Relaxed crystal structures

Ba3Cd5 (P63/mmc), relaxed in r2SCAN:
{"group": "P6_3/mmc", "cell": {"a": 6.406, "c": 15.088}, "sites": [["Ba", "2a", 0, 0, 0], ["Ba", "4f", "1/3", "2/3", 0.1234], ["Cd", "4f", "1/3", "2/3", 0.606], ["Cd", "6h", 0.8465, 0.693, 0.25]]}

Ba2Ag2Sn (Immm), relaxed in r2SCAN:
{"group": "Immm", "cell": {"a": 5.031, "b": 6.25, "c": 9.877}, "sites": [["Sn", "2a", 0, 0, 0], ["Ag", "4h", 0.5, 0.2715, 0], ["Ba", "4j", 0, 0.5, 0.2012]]}

Ba3Zn4 (Immm), relaxed in r2SCAN:
{"group": "Immm", "cell": {"a": 4.543, "b": 21.682, "c": 4.693}, "sites": [["Ba", "2c", 0.5, 0.5, 0], ["Ba", "4g", 0, 0.1793, 0], ["Zn", "4g", 0, 0.3768, 0], ["Zn", "4h", 0, 0.4378, 0.5]]}

BaMg3Zn2 (P6/mmm), relaxed in r2SCAN:
{"group": "P6/mmm", "cell": {"a": 10.539, "c": 4.68}, "sites": [["Ba", "1a", 0, 0, 0], ["Ba", "2d", "1/3", "2/3", 0.5], ["Mg", "3f", 0.5, 0, 0], ["Mg", "6k", 0.2997, 0, 0.5], ["Zn", "6l", 0.1885, 0.377, 0]]}

Ba5Mg4Zn4 (I4/m), relaxed in r2SCAN:
{"group": "I4/m", "cell": {"a": 13.129, "c": 4.903}, "sites": [["Ba", "2a", 0, 0, 0], ["Ba", "8h", 0.2898, 0.3666, 0], ["Mg", "8h", 0.098, 0.5649, 0], ["Zn", "8h", 0.0484, 0.2781, 0]]}
